Relaxed surfaces of InRhO3 (Pnma)

Miller indices refer to the conventional cell with roughly a = 5.4 Å, b = 7.6 Å, c = 5.3 Å. A slab's termination, or an adsorbate's site, needn't be the most stable one. Unless it was free, the lattice is the bulk crystal's, which may come from another functional.

A (121) slab with CO added as an adsorbate (1 C, 12 In, 37 O and 12 Rh atoms), relaxed in r2SCAN with the first 19 atoms held:
62
Lattice="7.5598 0 0 -0.2544 10.8086 0 0 0 22.0747" pbc="T T F"
O 1.02 10.548 6.012
O 5.384 3.175 6.061
O 5.63 8.536 6.213
O 1.548 4.852 6.351
O 3.719 6.346 6.496
O 3.814 0.663 6.813
In 3.666 4.184 6.819
Rh 1.913 1.221 7.024
In 7.244 4.088 6.966
Rh 1.882 6.682 7.092
Rh 5.611 1.504 7.154
Rh 5.488 6.829 7.217
In -0.085 9.261 7.18
In 3.985 9.452 7.168
O 0.023 2.013 7.296
O -0.075 7.052 7.695
O 2.119 8.702 7.87
O 5.43 4.969 7.968
O 5.868 10.536 8.016
O 2.744 2.981 8.289
O 4.789 8.002 8.682
O 1.725 0.564 8.848
O 2.139 6.02 8.9
O 5.491 2.283 9.031
O 0.05 3.929 9.147
In 0.015 1.714 9.468
O -0.093 8.952 9.511
In 3.583 1.569 9.716
Rh 1.813 9.608 9.728
Rh 1.941 4.221 9.791
Rh 5.705 4.211 9.799
Rh 5.567 9.586 9.764
O 3.696 10.296 9.848
In 0.288 6.885 9.885
In 3.837 6.781 10.162
O 3.819 4.522 10.445
O 5.929 6.126 10.563
O 1.725 2.425 10.688
O 6.635 0.357 10.826
O 2.135 7.884 10.767
O 1.115 5.397 11.315
O 4.984 8.475 11.374
O 5.956 3.381 11.627
O 1.521 10.562 11.62
O 3.959 1.261 11.851
Rh 5.938 1.493 12.329
O -0.023 7.696 12.31
In 3.625 9.855 12.317
O 3.765 6.311 12.411
Rh 5.715 6.863 12.43
In 7.311 9.76 12.355
Rh 2.009 1.695 12.459
In 4.173 4.261 12.612
Rh 1.853 7.054 12.624
In 0.183 4.147 12.75
O 0.159 1.998 13.06
O 2.321 3.507 13.248
O 5.565 10.515 13.227
O 6.066 5.223 13.52
O 2.349 8.753 13.512
C 1.655 6.401 14.326
O 1.591 6.107 15.426

A (121) slab with CO added as an adsorbate (1 C, 12 In, 37 O and 12 Rh atoms), relaxed in r2SCAN with the first 19 atoms held:
62
Lattice="7.5598 0 0 -0.2544 10.8086 0 0 0 22.0747" pbc="T T F"
O 1.02 10.548 6.012
O 5.384 3.175 6.061
O 5.63 8.536 6.213
O 1.548 4.852 6.351
O 3.719 6.346 6.496
O 3.814 0.663 6.813
In 3.666 4.184 6.819
Rh 1.913 1.221 7.024
In 7.244 4.088 6.966
Rh 1.882 6.682 7.092
Rh 5.611 1.504 7.154
Rh 5.488 6.829 7.217
In -0.085 9.261 7.18
In 3.985 9.452 7.168
O 0.023 2.013 7.296
O -0.075 7.052 7.695
O 2.119 8.702 7.87
O 5.43 4.969 7.968
O 5.868 10.536 8.016
O 2.753 2.966 8.285
O 4.799 8.026 8.72
O 1.749 0.563 8.855
O 2.168 5.991 8.88
O 5.495 2.276 9.026
O 0.062 3.931 9.132
In 0.017 1.698 9.493
O -0.077 8.945 9.557
In 3.603 1.569 9.737
Rh 1.945 4.204 9.787
Rh 5.726 4.192 9.779
In 0.289 6.84 9.828
Rh 1.818 9.612 9.778
Rh 5.601 9.621 9.781
O 3.708 10.29 10.019
In 3.865 6.698 10.098
O 3.831 4.466 10.438
O 5.946 6.133 10.539
O 1.748 2.409 10.687
O 2.141 7.853 10.71
O 6.595 0.473 10.903
O 1.136 5.448 11.287
O 5.314 8.686 11.549
O 6.035 3.449 11.62
O 1.517 10.525 11.694
O 3.954 1.331 11.907
O 3.866 6.411 12.277
In 7.186 9.799 12.338
Rh 5.845 6.92 12.419
In 3.702 9.932 12.37
Rh 2.012 1.73 12.477
Rh 1.969 7.197 12.545
Rh 5.869 1.639 12.577
In 4.224 4.349 12.596
O 0.072 7.78 12.732
In 0.234 4.231 12.761
O 0.204 2.102 13.17
O 2.37 3.558 13.207
O 5.539 10.624 13.397
O 6.077 5.249 13.517
O 2.613 8.666 13.567
C 5.399 2.224 14.242
O 5.163 2.411 15.341

A (121) slab with CO added as an adsorbate (1 C, 12 In, 37 O and 12 Rh atoms), relaxed in r2SCAN with the first 19 atoms held:
62
Lattice="7.5598 0 0 -0.2544 10.8086 0 0 0 22.0747" pbc="T T F"
O 1.02 10.548 6.012
O 5.384 3.175 6.061
O 5.63 8.536 6.213
O 1.548 4.852 6.351
O 3.719 6.346 6.496
O 3.814 0.663 6.813
In 3.666 4.184 6.819
Rh 1.913 1.221 7.024
In 7.244 4.088 6.966
Rh 1.882 6.682 7.092
Rh 5.611 1.504 7.154
Rh 5.488 6.829 7.217
In -0.085 9.261 7.18
In 3.985 9.452 7.168
O 0.023 2.013 7.296
O -0.075 7.052 7.695
O 2.119 8.702 7.87
O 5.43 4.969 7.968
O 5.868 10.536 8.016
O 2.749 2.977 8.285
O 4.8 8.012 8.688
O 1.742 0.561 8.849
O 2.164 6.018 8.891
O 5.499 2.27 9.037
O 0.054 3.941 9.134
In 0.028 1.728 9.462
O -0.088 8.957 9.497
In 3.589 1.578 9.716
Rh 1.815 9.606 9.75
Rh 1.946 4.23 9.784
Rh 5.712 4.207 9.785
Rh 5.576 9.596 9.771
In 0.229 6.859 9.878
O 3.7 10.299 9.925
In 3.9 6.748 10.158
O 3.821 4.519 10.451
O 5.937 6.093 10.621
O 1.727 2.434 10.685
O 2.124 7.838 10.688
O 6.65 0.382 10.829
O 1.141 5.432 11.289
O 4.971 8.503 11.398
O 5.996 3.408 11.62
O 1.554 10.558 11.648
O 3.974 1.341 11.855
Rh 5.963 1.545 12.326
O 0.011 7.771 12.304
In 7.292 9.814 12.335
In 3.653 9.943 12.331
O 3.778 6.355 12.434
Rh 2.021 1.742 12.471
Rh 1.93 7.171 12.514
In 4.202 4.292 12.603
Rh 5.686 7.006 12.6
In 0.202 4.216 12.727
O 0.174 2.048 13.059
O 2.336 3.554 13.235
O 5.573 10.567 13.248
O 6.058 5.214 13.521
O 2.482 8.693 13.526
C 5.441 7.723 14.257
O 5.34 8.05 15.343

A (121) slab with CO added as an adsorbate (1 C, 12 In, 37 O and 12 Rh atoms), relaxed in r2SCAN with the first 19 atoms held:
62
Lattice="7.5598 0 0 -0.2544 10.8086 0 0 0 22.0747" pbc="T T F"
O 1.02 10.548 6.012
O 5.384 3.175 6.061
O 5.63 8.536 6.213
O 1.548 4.852 6.351
O 3.719 6.346 6.496
O 3.814 0.663 6.813
In 3.666 4.184 6.819
Rh 1.913 1.221 7.024
In 7.244 4.088 6.966
Rh 1.882 6.682 7.092
Rh 5.611 1.504 7.154
Rh 5.488 6.829 7.217
In -0.085 9.261 7.18
In 3.985 9.452 7.168
O 0.023 2.013 7.296
O -0.075 7.052 7.695
O 2.119 8.702 7.87
O 5.43 4.969 7.968
O 5.868 10.536 8.016
O 2.746 2.948 8.272
O 4.803 7.967 8.694
O 1.653 0.497 8.828
O 2.178 5.985 8.888
O 5.483 2.255 9.031
O 0.059 3.947 9.126
In 0.027 1.724 9.483
O 3.688 10.262 9.471
In 3.553 1.519 9.696
Rh 1.956 4.176 9.771
Rh 5.709 4.17 9.787
In 0.302 6.777 9.845
Rh 1.828 9.56 9.765
Rh 5.546 9.569 9.759
O -0.105 8.864 10.029
In 3.889 6.71 10.165
O 3.829 4.453 10.438
O 5.956 6.074 10.57
O 1.736 2.374 10.713
O 2.153 7.802 10.746
O 6.615 0.353 10.811
O 1.145 5.394 11.297
O 5.026 8.481 11.395
O 5.976 3.337 11.605
O 1.599 10.424 11.683
O 4.011 1.103 11.812
In 7.272 9.612 12.216
Rh 5.971 1.448 12.331
O 3.84 6.299 12.365
Rh 5.81 6.83 12.454
In 3.735 9.771 12.509
Rh 2.093 1.561 12.558
In 4.224 4.255 12.604
Rh 1.943 7.1 12.577
In 0.24 4.123 12.699
O 0.044 7.649 12.823
O 0.178 2.014 13.039
O 2.381 3.466 13.201
O 5.651 10.49 13.255
O 6.118 5.167 13.504
O 2.539 8.575 13.647
C 2.324 0.932 14.278
O 2.412 0.67 15.382

A (121) slab (12 In, 36 O and 12 Rh atoms), relaxed in r2SCAN with the first 19 atoms held:
60
Lattice="7.5598 0 0 -0.2544 10.8086 0 0 0 22.0747" pbc="T T F"
O 1.02 10.548 6.012
O 5.384 3.175 6.061
O 5.63 8.536 6.213
O 1.548 4.852 6.351
O 3.719 6.346 6.496
O 3.814 0.663 6.813
In 3.666 4.184 6.819
Rh 1.913 1.221 7.024
In 7.244 4.088 6.966
Rh 1.882 6.682 7.092
Rh 5.611 1.504 7.154
Rh 5.488 6.829 7.217
In -0.085 9.261 7.18
In 3.985 9.452 7.168
O 0.023 2.013 7.296
O -0.075 7.052 7.695
O 2.119 8.702 7.87
O 5.43 4.969 7.968
O 5.868 10.536 8.016
O 2.756 2.966 8.289
O 4.803 8.016 8.715
O 1.757 0.565 8.86
O 2.175 5.995 8.88
O 5.506 2.275 9.035
O 0.065 3.951 9.129
In 0.032 1.719 9.473
O -0.073 8.943 9.548
In 3.602 1.574 9.748
Rh 1.949 4.209 9.788
Rh 5.728 4.209 9.787
In 0.295 6.844 9.828
Rh 1.821 9.613 9.788
Rh 5.601 9.613 9.789
O 3.714 10.283 10.029
In 3.865 6.698 10.103
O 3.833 4.466 10.446
O 5.951 6.143 10.54
O 1.723 2.423 10.696
O 2.14 7.853 10.715
O 6.653 0.402 10.861
O 1.141 5.452 11.287
O 6.026 3.449 11.607
O 5.332 8.689 11.561
O 1.522 10.526 11.704
O 3.974 1.367 11.88
O 3.873 6.403 12.28
Rh 5.97 1.589 12.359
Rh 5.845 6.912 12.423
In 7.217 9.774 12.408
In 3.727 9.966 12.397
Rh 2.015 1.736 12.483
In 4.213 4.329 12.61
Rh 1.984 7.198 12.551
In 0.229 4.235 12.757
O 0.082 7.755 12.761
O 0.179 2.073 13.08
O 2.347 3.566 13.223
O 5.573 10.692 13.364
O 6.072 5.242 13.517
O 2.624 8.677 13.565

A (121) slab with H2O added as an adsorbate (2 H, 12 In, 37 O and 12 Rh atoms), relaxed in r2SCAN with the first 19 atoms held:
63
Lattice="7.5598 0 0 -0.2544 10.8086 0 0 0 22.0747" pbc="T T F"
O 1.02 10.548 6.012
O 5.384 3.175 6.061
O 5.63 8.536 6.213
O 1.548 4.852 6.351
O 3.719 6.346 6.496
O 3.814 0.663 6.813
In 3.666 4.184 6.819
Rh 1.913 1.221 7.024
In 7.244 4.088 6.966
Rh 1.882 6.682 7.092
Rh 5.611 1.504 7.154
Rh 5.488 6.829 7.217
In -0.085 9.261 7.18
In 3.985 9.452 7.168
O 0.023 2.013 7.296
O -0.075 7.052 7.695
O 2.119 8.702 7.87
O 5.43 4.969 7.968
O 5.868 10.536 8.016
O 2.74 2.973 8.285
O 4.791 8 8.692
O 1.721 0.543 8.849
O 2.182 6.006 8.893
O 5.495 2.263 9.03
O 0.061 3.956 9.127
In 0.021 1.727 9.464
In 3.581 1.584 9.718
O -0.1 8.902 9.652
Rh 1.949 4.216 9.793
Rh 5.72 4.188 9.781
In 0.26 6.801 9.845
Rh 1.808 9.588 9.769
Rh 5.558 9.585 9.762
O 3.687 10.297 9.893
In 3.909 6.721 10.162
O 3.832 4.454 10.45
O 5.969 6.079 10.605
O 1.713 2.414 10.689
O 2.127 7.826 10.728
O 6.621 0.388 10.821
O 1.118 5.436 11.32
O 5.027 8.517 11.413
O 6.016 3.381 11.6
O 1.53 10.494 11.696
O 3.955 1.33 11.85
In 7.197 9.701 12.233
Rh 5.956 1.525 12.341
O 3.781 6.302 12.333
In 3.653 9.947 12.288
Rh 1.992 1.71 12.475
Rh 5.685 6.916 12.534
Rh 1.937 7.118 12.542
In 4.203 4.251 12.614
O 0.015 7.755 12.717
In 0.168 4.204 12.755
O 0.158 2.022 13.073
O 2.313 3.528 13.22
O 5.556 10.546 13.255
O 6.011 5.17 13.542
O 2.775 8.559 13.581
H 4.017 8.073 14.043
O 5.044 7.779 14.275
H 5.514 8.607 14.459

A (121) slab with H2O added as an adsorbate (2 H, 12 In, 37 O and 12 Rh atoms), relaxed in r2SCAN with the first 19 atoms held:
63
Lattice="7.5598 0 0 -0.2544 10.8086 0 0 0 22.0747" pbc="T T F"
O 1.02 10.548 6.012
O 5.384 3.175 6.061
O 5.63 8.536 6.213
O 1.548 4.852 6.351
O 3.719 6.346 6.496
O 3.814 0.663 6.813
In 3.666 4.184 6.819
Rh 1.913 1.221 7.024
In 7.244 4.088 6.966
Rh 1.882 6.682 7.092
Rh 5.611 1.504 7.154
Rh 5.488 6.829 7.217
In -0.085 9.261 7.18
In 3.985 9.452 7.168
O 0.023 2.013 7.296
O -0.075 7.052 7.695
O 2.119 8.702 7.87
O 5.43 4.969 7.968
O 5.868 10.536 8.016
O 2.744 2.96 8.283
O 4.8 7.957 8.695
O 1.653 0.498 8.829
O 2.181 6.003 8.895
O 5.485 2.264 9.029
O 0.064 3.955 9.136
In 0.024 1.728 9.479
O 3.684 10.253 9.46
In 3.561 1.514 9.688
Rh 5.541 9.561 9.749
Rh 1.963 4.194 9.789
Rh 5.711 4.176 9.795
In 0.307 6.766 9.848
Rh 1.824 9.555 9.76
O -0.108 8.855 10.02
In 3.89 6.716 10.188
O 3.834 4.47 10.453
O 5.963 6.073 10.582
O 1.741 2.39 10.698
O 6.604 0.361 10.798
O 2.154 7.815 10.759
O 1.159 5.418 11.345
O 5.029 8.466 11.393
O 5.973 3.343 11.616
O 1.582 10.416 11.64
O 3.995 1.086 11.793
In 7.254 9.617 12.174
Rh 5.96 1.452 12.325
O 3.831 6.306 12.402
Rh 2.052 1.538 12.463
Rh 5.811 6.815 12.468
In 3.765 9.793 12.462
In 4.189 4.243 12.623
Rh 1.928 7.152 12.603
In 0.254 4.09 12.722
O 0.031 7.672 12.85
O 0.181 1.957 13.041
O 2.369 3.405 13.226
O 5.664 10.489 13.25
O 6.118 5.157 13.516
O 2.509 8.7 13.661
H 1.923 10.251 14.179
O 2.189 0.445 14.302
H 1.374 0.7 14.758

A (121) slab with H2O added as an adsorbate (2 H, 12 In, 37 O and 12 Rh atoms), relaxed in r2SCAN with the first 19 atoms held:
63
Lattice="7.5598 0 0 -0.2544 10.8086 0 0 0 22.0747" pbc="T T F"
O 1.02 10.548 6.012
O 5.384 3.175 6.061
O 5.63 8.536 6.213
O 1.548 4.852 6.351
O 3.719 6.346 6.496
O 3.814 0.663 6.813
In 3.666 4.184 6.819
Rh 1.913 1.221 7.024
In 7.244 4.088 6.966
Rh 1.882 6.682 7.092
Rh 5.611 1.504 7.154
Rh 5.488 6.829 7.217
In -0.085 9.261 7.18
In 3.985 9.452 7.168
O 0.023 2.013 7.296
O -0.075 7.052 7.695
O 2.119 8.702 7.87
O 5.43 4.969 7.968
O 5.868 10.536 8.016
O 2.75 2.955 8.278
O 4.801 7.959 8.694
O 1.65 0.505 8.833
O 2.168 5.983 8.888
O 5.486 2.271 9.028
O 0.06 3.936 9.142
In 0.006 1.711 9.464
O 3.682 10.243 9.452
In 3.58 1.499 9.667
Rh 1.961 4.183 9.787
Rh 5.709 4.185 9.798
Rh 1.821 9.555 9.759
Rh 5.539 9.561 9.758
In 0.312 6.785 9.861
O -0.113 8.866 10.037
In 3.874 6.731 10.187
O 3.829 4.468 10.446
O 5.956 6.085 10.578
O 1.757 2.366 10.667
O 6.605 0.358 10.804
O 2.149 7.816 10.764
O 1.138 5.387 11.327
O 5.002 8.476 11.396
O 5.971 3.358 11.626
O 1.591 10.432 11.689
O 3.995 1.108 11.791
In 7.258 9.628 12.205
Rh 5.956 1.458 12.323
Rh 2.048 1.602 12.429
O 3.825 6.281 12.383
Rh 5.792 6.832 12.465
In 3.695 9.786 12.489
In 4.196 4.244 12.617
Rh 1.921 7.062 12.61
In 0.239 4.109 12.747
O 0.021 7.67 12.839
O 0.191 1.961 13.022
O 2.361 3.427 13.204
O 5.627 10.496 13.238
O 6.129 5.186 13.541
O 2.591 8.569 13.695
O 1.751 6.435 14.619
H 0.813 6.629 14.791
H 2.219 7.301 14.807

A (121) slab with H2O added as an adsorbate (2 H, 12 In, 37 O and 12 Rh atoms), relaxed in r2SCAN with the first 19 atoms held:
63
Lattice="7.5598 0 0 -0.2544 10.8086 0 0 0 22.0747" pbc="T T F"
O 1.02 10.548 6.012
O 5.384 3.175 6.061
O 5.63 8.536 6.213
O 1.548 4.852 6.351
O 3.719 6.346 6.496
O 3.814 0.663 6.813
In 3.666 4.184 6.819
Rh 1.913 1.221 7.024
In 7.244 4.088 6.966
Rh 1.882 6.682 7.092
Rh 5.611 1.504 7.154
Rh 5.488 6.829 7.217
In -0.085 9.261 7.18
In 3.985 9.452 7.168
O 0.023 2.013 7.296
O -0.075 7.052 7.695
O 2.119 8.702 7.87
O 5.43 4.969 7.968
O 5.868 10.536 8.016
O 2.742 2.953 8.273
O 4.803 7.958 8.703
O 1.663 0.488 8.839
O 2.209 5.999 8.886
O 5.497 2.267 9.021
O 0.082 4 9.105
O 3.69 10.251 9.448
In 0.025 1.73 9.479
In 3.555 1.522 9.679
Rh 1.974 4.19 9.768
Rh 5.738 4.173 9.779
In 0.314 6.768 9.824
Rh 1.847 9.539 9.783
Rh 5.534 9.565 9.773
O -0.102 8.85 10.047
In 3.913 6.701 10.177
O 3.856 4.419 10.437
O 5.98 6.083 10.579
O 1.675 2.416 10.694
O 6.626 0.345 10.8
O 2.163 7.775 10.752
O 1.158 5.405 11.323
O 4.996 8.514 11.463
O 6.063 3.323 11.581
O 4.055 1.149 11.734
O 1.657 10.353 11.697
In 7.265 9.595 12.18
Rh 6.037 1.448 12.338
O 3.861 6.221 12.364
Rh 2.148 1.525 12.454
Rh 5.822 6.807 12.468
Rh 1.945 6.969 12.544
In 4.279 4.171 12.59
In 3.756 9.916 12.637
In 0.317 4.027 12.711
O 0.073 7.619 12.838
O 0.253 1.916 13.063
O 2.455 3.383 13.218
O 5.728 10.494 13.296
O 6.174 5.133 13.482
O 2.744 8.363 13.741
O 2.759 0.372 14.027
H 2.076 8.868 14.228
H 3.168 0.924 14.701

A (121) slab (12 In, 36 O and 12 Rh atoms), relaxed in r2SCAN with the first 19 atoms held:
60
Lattice="7.5598 0 0 -0.2544 10.8086 0 0 0 22.0747" pbc="T T F"
O 1.02 10.548 6.012
O 5.384 3.175 6.061
O 5.63 8.536 6.213
O 1.548 4.852 6.351
O 3.719 6.346 6.496
O 3.814 0.663 6.813
In 3.666 4.184 6.819
Rh 1.913 1.221 7.024
In 7.244 4.088 6.966
Rh 1.882 6.682 7.092
Rh 5.611 1.504 7.154
Rh 5.488 6.829 7.217
In -0.085 9.261 7.18
In 3.985 9.452 7.168
O 0.023 2.013 7.296
O -0.075 7.052 7.695
O 2.119 8.702 7.87
O 5.43 4.969 7.968
O 5.868 10.536 8.016
O 2.754 2.951 8.275
O 4.805 7.965 8.695
O 1.648 0.497 8.829
O 2.17 5.987 8.887
O 5.488 2.268 9.028
O 0.061 3.934 9.137
In 0.007 1.708 9.465
O 3.684 10.247 9.459
In 3.584 1.5 9.671
Rh 1.961 4.183 9.784
Rh 5.711 4.182 9.794
Rh 1.819 9.559 9.772
Rh 5.544 9.567 9.765
In 0.297 6.781 9.851
O -0.111 8.866 10.045
In 3.885 6.723 10.173
O 3.83 4.469 10.445
O 5.953 6.084 10.575
O 1.764 2.366 10.659
O 2.14 7.802 10.746
O 6.613 0.357 10.812
O 1.14 5.389 11.305
O 5.008 8.495 11.404
O 5.978 3.36 11.614
O 1.59 10.448 11.679
O 4.001 1.119 11.797
In 7.272 9.633 12.236
Rh 5.965 1.47 12.321
Rh 2.05 1.623 12.43
O 3.828 6.308 12.369
Rh 5.797 6.844 12.458
In 3.715 9.809 12.521
In 4.204 4.26 12.616
Rh 1.934 7.111 12.581
In 0.23 4.136 12.744
O 0.033 7.663 12.83
O 0.196 1.984 13.018
O 2.362 3.453 13.201
O 5.641 10.514 13.251
O 6.1 5.183 13.518
O 2.54 8.579 13.651
